Relaxed structures from a DFT study of the etch step (*Si)2(*SiH)Si(NH2) + HF(g) + HF(g) → (*Si)2(*SiH)SiF + HF(g) + NH3(g) (HF replacing NH2, with a second HF as the proton's relay) on Si(100)-(2×1), with one NH2 and one H on each dimer, and every NH2 on the same side of the row

They can include metastable forms, forms that only their symmetry keeps from distorting, and reference structures, such as a clean host or a free molecule. Many lattices were held, and may come from another functional. Learned potentials proposed many of the starting structures, and made any amorphous part.

A slab (2 F, 30 H, 4 N and 56 Si atoms), relaxed in r2SCAN+rVV10 with the first 32 atoms held:
92
Lattice="10.8715 0 0 0 10.8715 0 0 0 27.5" pbc="T T F"
H 0.806 0.806 6.005
H 6.239 0.804 6
H 1.912 1.912 6.005
H 7.35 1.914 6
H 3.524 3.524 6.005
H 8.957 3.522 6
H 4.63 4.63 6.005
H 10.068 4.632 6
H 0.804 6.239 6
H 6.242 6.242 6.005
H 7.348 7.348 6.005
H 1.914 7.35 6
H 3.522 8.957 6
H 8.959 8.959 6.005
H 4.632 10.068 6
H 10.066 10.066 6.005
Si 0 0 6.928
Si 5.436 0 6.928
Si 2.718 2.718 6.928
Si 8.154 2.718 6.928
Si 0 5.436 6.928
Si 5.436 5.436 6.928
Si 2.718 8.154 6.928
Si 8.154 8.154 6.928
Si 4.077 1.359 8.287
Si 9.513 1.359 8.287
Si 1.359 4.077 8.287
Si 6.795 4.077 8.287
Si 4.077 6.795 8.287
Si 9.513 6.795 8.287
Si 1.359 9.513 8.287
Si 6.795 9.513 8.287
Si 8.13 0.025 9.641
Si 5.463 2.699 9.637
Si 10.845 2.743 9.642
Si 8.17 5.413 9.648
Si 2.695 5.461 9.642
Si 0.026 8.133 9.638
Si 5.414 8.17 9.643
Si 2.738 10.846 9.641
Si 1.357 1.36 10.912
Si 4.089 4.085 10.91
Si 6.782 6.786 10.933
Si 9.516 9.514 10.91
Si 6.796 1.364 11.076
Si 9.51 4.078 11.083
Si 1.355 6.798 11.078
Si 4.073 9.501 11.074
Si 10.867 0.006 12.234
Si 2.744 2.708 12.205
Si 8.17 8.142 12.22
Si 5.412 5.44 12.271
Si 8.147 2.723 12.486
Si 0.022 5.417 12.475
Si 2.716 8.147 12.487
Si 5.447 10.852 12.453
Si 9.598 1.305 13.733
Si 4.009 1.399 13.689
Si 1.537 4.037 13.689
Si 6.696 4.138 13.746
Si 9.442 6.846 13.716
Si 6.904 9.451 13.691
Si 1.274 9.583 13.718
Si 4.144 6.747 13.779
Si 2.206 0.512 14.915
Si 0.55 2.269 14.895
Si 4.909 3.153 14.94
Si 7.63 5.947 14.939
Si 10.348 8.658 14.926
Si 5.971 7.709 14.963
Si 8.664 10.394 14.964
Si 3.305 4.985 15.132
H 1.168 5.969 15.933
H 2.573 0.165 16.326
H 5.333 2.712 16.307
H 8.028 5.582 16.337
H 10.741 8.277 16.323
N 1.852 5.372 16.402
F 4.335 5.433 16.538
N 0.25 2.843 16.555
H 1.35 4.483 16.626
N 5.746 8.3 16.586
N 8.315 10.857 16.605
H 7.836 0.869 16.729
H 10.205 3.27 16.669
H 5.262 9.186 16.675
H 7.853 10.15 17.167
H 0.323 2.12 17.265
H 2.126 5.835 17.275
H 5.386 7.66 17.282
H 3.932 6.067 17.833
F 3.458 6.504 18.542

A slab (2 F, 30 H, 4 N and 56 Si atoms), relaxed in r2SCAN+rVV10 with the first 32 atoms held:
92
Lattice="10.8715 0 0 0 10.8715 0 0 0 27.5" pbc="T T F"
H 0.806 0.806 6.005
H 6.239 0.804 6
H 1.912 1.912 6.005
H 7.35 1.914 6
H 3.524 3.524 6.005
H 8.957 3.522 6
H 4.63 4.63 6.005
H 10.068 4.632 6
H 0.804 6.239 6
H 6.242 6.242 6.005
H 7.348 7.348 6.005
H 1.914 7.35 6
H 3.522 8.957 6
H 8.959 8.959 6.005
H 4.632 10.068 6
H 10.066 10.066 6.005
Si 0 0 6.928
Si 5.436 0 6.928
Si 2.718 2.718 6.928
Si 8.154 2.718 6.928
Si 0 5.436 6.928
Si 5.436 5.436 6.928
Si 2.718 8.154 6.928
Si 8.154 8.154 6.928
Si 4.077 1.359 8.287
Si 9.513 1.359 8.287
Si 1.359 4.077 8.287
Si 6.795 4.077 8.287
Si 4.077 6.795 8.287
Si 9.513 6.795 8.287
Si 1.359 9.513 8.287
Si 6.795 9.513 8.287
Si 8.132 0.02 9.64
Si 5.453 2.697 9.643
Si 10.85 2.743 9.642
Si 8.18 5.413 9.639
Si 2.694 5.458 9.643
Si 0.025 8.126 9.641
Si 5.411 8.177 9.64
Si 2.736 10.856 9.642
Si 1.359 1.368 10.924
Si 4.067 4.074 10.924
Si 6.801 6.797 10.909
Si 9.514 9.507 10.912
Si 6.793 1.359 11.072
Si 9.525 4.088 11.078
Si 1.358 6.789 11.084
Si 4.066 9.511 11.071
Si 5.445 5.433 12.221
Si 8.164 8.143 12.232
Si 0.008 10.859 12.225
Si 2.703 2.731 12.263
Si 8.172 2.713 12.455
Si 0.008 5.437 12.502
Si 2.714 8.15 12.478
Si 5.434 10.86 12.46
Si 9.602 1.29 13.697
Si 4.004 1.411 13.709
Si 6.745 4.144 13.694
Si 4.18 6.743 13.709
Si 9.457 6.876 13.742
Si 6.874 9.445 13.698
Si 1.282 9.578 13.728
Si 1.408 4.007 13.792
Si 2.22 0.488 14.939
Si 4.975 3.186 14.904
Si 3.297 4.901 14.866
Si 7.65 5.941 14.914
Si 10.333 8.702 14.939
Si 8.639 10.411 14.938
Si 0.507 2.181 14.988
Si 5.976 7.665 14.961
H 2.599 0.113 16.336
H 5.327 2.857 16.32
H 7.971 5.557 16.329
H 10.67 8.402 16.361
F 3.055 5.35 16.45
N 0.203 5.601 16.491
N 8.282 0.025 16.573
N 5.716 8.117 16.625
H 7.858 0.939 16.683
N 0.119 2.524 16.656
H 0.672 6.477 16.699
H 2.847 6.958 16.706
H 10.21 3.157 16.787
F 2.599 7.865 16.759
H 4.898 8.688 16.809
H 10.135 5.69 16.868
H 0.677 4.868 17.012
H 7.753 10.224 17.119
H 10.815 1.694 17.214
H 5.731 7.36 17.298

A slab (2 F, 30 H, 4 N and 56 Si atoms), relaxed in r2SCAN+rVV10 with the first 32 atoms held:
92
Lattice="10.8715 0 0 0 10.8715 0 0 0 27.5" pbc="T T F"
H 0.806 0.806 6.005
H 6.239 0.804 6
H 1.912 1.912 6.005
H 7.35 1.914 6
H 3.524 3.524 6.005
H 8.957 3.522 6
H 4.63 4.63 6.005
H 10.068 4.632 6
H 0.804 6.239 6
H 6.242 6.242 6.005
H 7.348 7.348 6.005
H 1.914 7.35 6
H 3.522 8.957 6
H 8.959 8.959 6.005
H 4.632 10.068 6
H 10.066 10.066 6.005
Si 0 0 6.928
Si 5.436 0 6.928
Si 2.718 2.718 6.928
Si 8.154 2.718 6.928
Si 0 5.436 6.928
Si 5.436 5.436 6.928
Si 2.718 8.154 6.928
Si 8.154 8.154 6.928
Si 4.077 1.359 8.287
Si 9.513 1.359 8.287
Si 1.359 4.077 8.287
Si 6.795 4.077 8.287
Si 4.077 6.795 8.287
Si 9.513 6.795 8.287
Si 1.359 9.513 8.287
Si 6.795 9.513 8.287
Si 8.131 0.023 9.643
Si 5.46 2.694 9.644
Si 10.847 2.741 9.641
Si 8.176 5.414 9.64
Si 2.695 5.458 9.641
Si 0.021 8.132 9.643
Si 5.413 8.179 9.641
Si 2.741 10.85 9.638
Si 1.356 1.356 10.912
Si 4.076 4.076 10.915
Si 6.798 6.799 10.913
Si 9.512 9.513 10.921
Si 6.796 1.357 11.084
Si 9.507 4.074 11.077
Si 1.359 6.795 11.076
Si 4.08 9.521 11.076
Si 2.722 2.705 12.226
Si 5.447 5.432 12.224
Si 8.155 8.151 12.238
Si 0.006 10.868 12.236
Si 8.158 2.712 12.485
Si 0 5.43 12.468
Si 2.723 8.159 12.464
Si 5.441 10.87 12.487
Si 9.595 1.28 13.728
Si 4.005 1.435 13.728
Si 1.406 3.97 13.704
Si 6.717 4.144 13.724
Si 4.178 6.748 13.697
Si 9.448 6.864 13.717
Si 6.873 9.436 13.735
Si 1.294 9.581 13.72
Si 3.216 4.94 14.835
Si 2.221 0.499 14.942
Si 7.66 5.928 14.932
Si 10.362 8.665 14.924
Si 0.498 2.185 14.997
Si 4.923 3.231 14.952
Si 5.968 7.644 14.985
Si 8.642 10.389 14.971
H 2.603 0.111 16.335
H 8.032 5.554 16.332
H 10.752 8.271 16.317
H 5.274 2.883 16.355
N 8.121 0.054 16.526
N 2.639 5.422 16.497
H 1.77 5.952 16.465
N 0.036 2.46 16.642
N 5.686 8.068 16.644
H 10.104 3.047 16.826
H 5.022 8.793 16.879
H 3.327 5.976 17.006
H 8.786 0.569 17.091
H 7.586 10.28 17.094
H 2.531 4.393 17.206
H 0.785 2.667 17.3
H 5.701 7.345 17.353
F 2.649 3.452 17.882
H 3.96 4.119 18.332
F 4.681 4.755 18.404

A slab (2 F, 30 H, 4 N and 56 Si atoms), relaxed in r2SCAN+rVV10 with the first 32 atoms held:
92
Lattice="10.8715 0 0 0 10.8715 0 0 0 27.5" pbc="T T F"
H 0.806 0.806 6.005
H 6.239 0.804 6
H 1.912 1.912 6.005
H 7.35 1.914 6
H 3.524 3.524 6.005
H 8.957 3.522 6
H 4.63 4.63 6.005
H 10.068 4.632 6
H 0.804 6.239 6
H 6.242 6.242 6.005
H 7.348 7.348 6.005
H 1.914 7.35 6
H 3.522 8.957 6
H 8.959 8.959 6.005
H 4.632 10.068 6
H 10.066 10.066 6.005
Si 0 0 6.928
Si 5.436 0 6.928
Si 2.718 2.718 6.928
Si 8.154 2.718 6.928
Si 0 5.436 6.928
Si 5.436 5.436 6.928
Si 2.718 8.154 6.928
Si 8.154 8.154 6.928
Si 4.077 1.359 8.287
Si 9.513 1.359 8.287
Si 1.359 4.077 8.287
Si 6.795 4.077 8.287
Si 4.077 6.795 8.287
Si 9.513 6.795 8.287
Si 1.359 9.513 8.287
Si 6.795 9.513 8.287
Si 8.132 0.021 9.642
Si 5.461 2.695 9.642
Si 10.848 2.744 9.64
Si 8.17 5.416 9.643
Si 2.694 5.46 9.642
Si 0.023 8.133 9.643
Si 5.412 8.177 9.642
Si 2.741 10.845 9.638
Si 1.356 1.352 10.906
Si 4.081 4.08 10.914
Si 6.794 6.801 10.923
Si 9.511 9.512 10.921
Si 6.796 1.358 11.078
Si 9.512 4.083 11.075
Si 1.359 6.795 11.08
Si 4.073 9.509 11.079
Si 0 0.002 12.234
Si 2.728 2.701 12.212
Si 5.429 5.445 12.242
Si 8.167 8.143 12.244
Si 8.167 2.712 12.471
Si 10.869 5.44 12.477
Si 2.718 8.15 12.484
Si 5.448 10.854 12.472
Si 9.603 1.3 13.729
Si 4.003 1.405 13.707
Si 1.428 3.981 13.678
Si 6.746 4.162 13.705
Si 9.458 6.87 13.745
Si 6.884 9.44 13.723
Si 1.278 9.581 13.719
Si 4.164 6.746 13.753
Si 2.206 0.498 14.928
Si 4.929 3.232 14.866
Si 3.203 4.919 14.887
Si 7.668 5.936 14.946
Si 0.528 2.233 14.973
Si 5.984 7.659 14.988
Si 10.357 8.677 14.952
Si 8.668 10.396 14.959
H 2.598 0.124 16.325
H 5.286 2.899 16.305
H 8.022 5.542 16.341
F 0.122 5.673 16.281
H 1.119 5.642 16.403
H 10.733 8.359 16.359
N 2.596 5.283 16.529
N 8.351 0.025 16.597
N 0.281 2.764 16.605
N 5.748 8.117 16.647
H 7.9 0.923 16.72
H 10.756 3.693 16.715
H 5.098 8.863 16.862
H 2.46 4.433 17.076
H 3.192 5.902 17.072
H 10.729 2.107 17.25
H 5.44 4.332 17.201
H 7.901 10.211 17.194
H 5.673 7.371 17.328
F 5.42 5.093 17.748

A slab (2 F, 30 H, 4 N and 56 Si atoms), relaxed in r2SCAN+rVV10 with the first 32 atoms held:
92
Lattice="10.8715 0 0 0 10.8715 0 0 0 27.5" pbc="T T F"
H 0.806 0.806 6.005
H 6.239 0.804 6
H 1.912 1.912 6.005
H 7.35 1.914 6
H 3.524 3.524 6.005
H 8.957 3.522 6
H 4.63 4.63 6.005
H 10.068 4.632 6
H 0.804 6.239 6
H 6.242 6.242 6.005
H 7.348 7.348 6.005
H 1.914 7.35 6
H 3.522 8.957 6
H 8.959 8.959 6.005
H 4.632 10.068 6
H 10.066 10.066 6.005
Si 0 0 6.928
Si 5.436 0 6.928
Si 2.718 2.718 6.928
Si 8.154 2.718 6.928
Si 0 5.436 6.928
Si 5.436 5.436 6.928
Si 2.718 8.154 6.928
Si 8.154 8.154 6.928
Si 4.077 1.359 8.287
Si 9.513 1.359 8.287
Si 1.359 4.077 8.287
Si 6.795 4.077 8.287
Si 4.077 6.795 8.287
Si 9.513 6.795 8.287
Si 1.359 9.513 8.287
Si 6.795 9.513 8.287
Si 8.133 0.023 9.643
Si 5.463 2.7 9.642
Si 10.846 2.741 9.641
Si 8.165 5.415 9.641
Si 2.696 5.461 9.643
Si 0.027 8.135 9.641
Si 5.41 8.177 9.645
Si 2.741 10.839 9.637
Si 1.35 1.34 10.902
Si 4.09 4.091 10.918
Si 6.785 6.793 10.925
Si 9.522 9.518 10.916
Si 6.796 1.361 11.079
Si 9.499 4.075 11.072
Si 1.37 6.808 11.079
Si 4.07 9.506 11.085
Si 2.741 2.684 12.185
Si 8.169 8.146 12.215
Si 5.417 5.46 12.272
Si 0.006 10.868 12.252
Si 10.862 5.447 12.444
Si 8.154 2.715 12.488
Si 2.722 8.153 12.509
Si 5.444 10.86 12.468
Si 1.424 3.975 13.615
Si 9.596 1.295 13.746
Si 4.004 1.416 13.71
Si 6.723 4.159 13.73
Si 9.448 6.869 13.717
Si 6.899 9.443 13.688
Si 4.169 6.774 13.806
Si 1.283 9.58 13.75
Si 3.202 4.891 14.828
Si 2.22 0.502 14.946
Si 0.547 2.236 14.94
Si 4.923 3.212 14.926
Si 7.661 5.946 14.942
Si 6.014 7.708 15.009
Si 10.355 8.66 14.953
Si 8.658 10.381 14.968
H 5.24 2.867 16.347
H 8.064 5.554 16.329
H 10.709 8.27 16.35
H 2.596 0.176 16.354
H 1.784 5.942 16.422
F 2.725 8.009 16.429
N 2.479 5.195 16.506
N 0.336 2.827 16.588
N 5.878 8.307 16.626
N 8.304 10.85 16.601
H 7.868 0.881 16.744
H 10.444 3.488 16.708
H 5.345 9.169 16.696
H 1.995 4.357 16.854
H 3.302 7.502 17.1
H 3.2 5.635 17.209
H 7.83 10.151 17.164
H 0.22 2.099 17.286
H 5.464 7.647 17.289
F 3.979 6.629 17.852

A slab (1 F, 26 H, 3 N and 56 Si atoms), relaxed in r2SCAN+rVV10 with the first 32 atoms held:
86
Lattice="10.8715 0 0 0 10.8715 0 0 0 27.5" pbc="T T F"
H 0.806 0.806 6.005
H 6.239 0.804 6
H 1.912 1.912 6.005
H 7.35 1.914 6
H 3.524 3.524 6.005
H 8.957 3.522 6
H 4.63 4.63 6.005
H 10.068 4.632 6
H 0.804 6.239 6
H 6.242 6.242 6.005
H 7.348 7.348 6.005
H 1.914 7.35 6
H 3.522 8.957 6
H 8.959 8.959 6.005
H 4.632 10.068 6
H 10.066 10.066 6.005
Si 0 0 6.928
Si 5.436 0 6.928
Si 2.718 2.718 6.928
Si 8.154 2.718 6.928
Si 0 5.436 6.928
Si 5.436 5.436 6.928
Si 2.718 8.154 6.928
Si 8.154 8.154 6.928
Si 4.077 1.359 8.287
Si 9.513 1.359 8.287
Si 1.359 4.077 8.287
Si 6.795 4.077 8.287
Si 4.077 6.795 8.287
Si 9.513 6.795 8.287
Si 1.359 9.513 8.287
Si 6.795 9.513 8.287
Si 8.132 0.023 9.641
Si 5.459 2.696 9.642
Si 10.849 2.742 9.642
Si 8.177 5.411 9.64
Si 2.695 5.459 9.642
Si 0.024 8.13 9.641
Si 5.411 8.177 9.641
Si 2.736 10.853 9.642
Si 1.356 1.363 10.922
Si 4.076 4.077 10.916
Si 6.794 6.793 10.91
Si 9.515 9.513 10.914
Si 6.797 1.359 11.078
Si 9.515 4.078 11.08
Si 1.359 6.793 11.079
Si 4.071 9.512 11.075
Si 2.721 2.72 12.239
Si 5.439 5.434 12.231
Si 8.162 8.143 12.221
Si 10.87 10.869 12.239
Si 8.165 2.711 12.477
Si 0.006 5.432 12.481
Si 2.718 8.15 12.477
Si 5.441 10.861 12.466
Si 9.591 1.284 13.737
Si 4.014 1.421 13.712
Si 1.422 3.991 13.736
Si 6.733 4.149 13.712
Si 4.169 6.738 13.721
Si 9.445 6.868 13.72
Si 6.886 9.439 13.698
Si 1.282 9.579 13.723
Si 2.222 0.5 14.924
Si 4.946 3.213 14.919
Si 3.243 4.926 14.904
Si 7.649 5.943 14.931
Si 10.356 8.663 14.943
Si 0.509 2.198 14.989
Si 5.967 7.673 14.958
Si 8.651 10.375 14.968
H 2.601 0.127 16.325
H 5.31 2.853 16.326
H 8.02 5.564 16.33
H 10.733 8.283 16.338
F 2.887 5.341 16.431
N 0.12 2.582 16.625
N 5.683 8.193 16.597
N 8.264 10.825 16.601
H 7.787 0.837 16.733
H 5.12 9.029 16.706
H 10.039 2.766 16.899
H 5.349 7.493 17.249
H 7.802 10.111 17.155
H 0.637 2.16 17.381

A slab (1 F, 26 H, 3 N and 56 Si atoms), relaxed in r2SCAN+rVV10 with the first 32 atoms held:
86
Lattice="10.8715 0 0 0 10.8715 0 0 0 27.5" pbc="T T F"
H 0.806 0.806 6.005
H 6.239 0.804 6
H 1.912 1.912 6.005
H 7.35 1.914 6
H 3.524 3.524 6.005
H 8.957 3.522 6
H 4.63 4.63 6.005
H 10.068 4.632 6
H 0.804 6.239 6
H 6.242 6.242 6.005
H 7.348 7.348 6.005
H 1.914 7.35 6
H 3.522 8.957 6
H 8.959 8.959 6.005
H 4.632 10.068 6
H 10.066 10.066 6.005
Si 0 0 6.928
Si 5.436 0 6.928
Si 2.718 2.718 6.928
Si 8.154 2.718 6.928
Si 0 5.436 6.928
Si 5.436 5.436 6.928
Si 2.718 8.154 6.928
Si 8.154 8.154 6.928
Si 4.077 1.359 8.287
Si 9.513 1.359 8.287
Si 1.359 4.077 8.287
Si 6.795 4.077 8.287
Si 4.077 6.795 8.287
Si 9.513 6.795 8.287
Si 1.359 9.513 8.287
Si 6.795 9.513 8.287
Si 8.131 0.023 9.641
Si 5.456 2.697 9.643
Si 10.849 2.742 9.642
Si 8.174 5.415 9.642
Si 2.694 5.459 9.643
Si 0.023 8.129 9.64
Si 5.412 8.177 9.642
Si 2.742 10.849 9.641
Si 1.36 1.36 10.914
Si 4.075 4.078 10.921
Si 6.793 6.796 10.919
Si 9.512 9.509 10.912
Si 6.793 1.359 11.076
Si 9.513 4.08 11.077
Si 1.36 6.795 11.079
Si 4.075 9.511 11.078
Si 2.722 2.712 12.239
Si 5.439 5.433 12.239
Si 8.159 8.15 12.233
Si 0.01 10.859 12.223
Si 8.16 2.714 12.469
Si 0 5.439 12.479
Si 2.721 8.148 12.48
Si 5.442 10.862 12.473
Si 9.598 1.281 13.696
Si 4.008 1.415 13.718
Si 1.421 3.998 13.724
Si 6.736 4.148 13.719
Si 4.169 6.739 13.732
Si 9.443 6.87 13.728
Si 6.885 9.446 13.719
Si 1.289 9.582 13.721
Si 2.201 0.514 14.927
Si 4.946 3.207 14.92
Si 3.242 4.917 14.9
Si 7.653 5.938 14.942
Si 10.363 8.667 14.94
Si 0.473 2.227 14.958
Si 5.972 7.669 14.969
Si 8.673 10.393 14.957
H 2.582 0.133 16.324
H 5.299 2.855 16.332
H 8.02 5.565 16.342
H 10.738 8.295 16.339
F 2.845 5.295 16.431
N 10.762 2.728 16.506
N 8.372 0.06 16.589
N 5.696 8.177 16.613
H 7.813 0.902 16.675
H 5.124 9.004 16.739
H 10.27 2.039 17.061
H 0.467 3.322 17.087
H 8.004 10.231 17.223
H 5.394 7.468 17.27
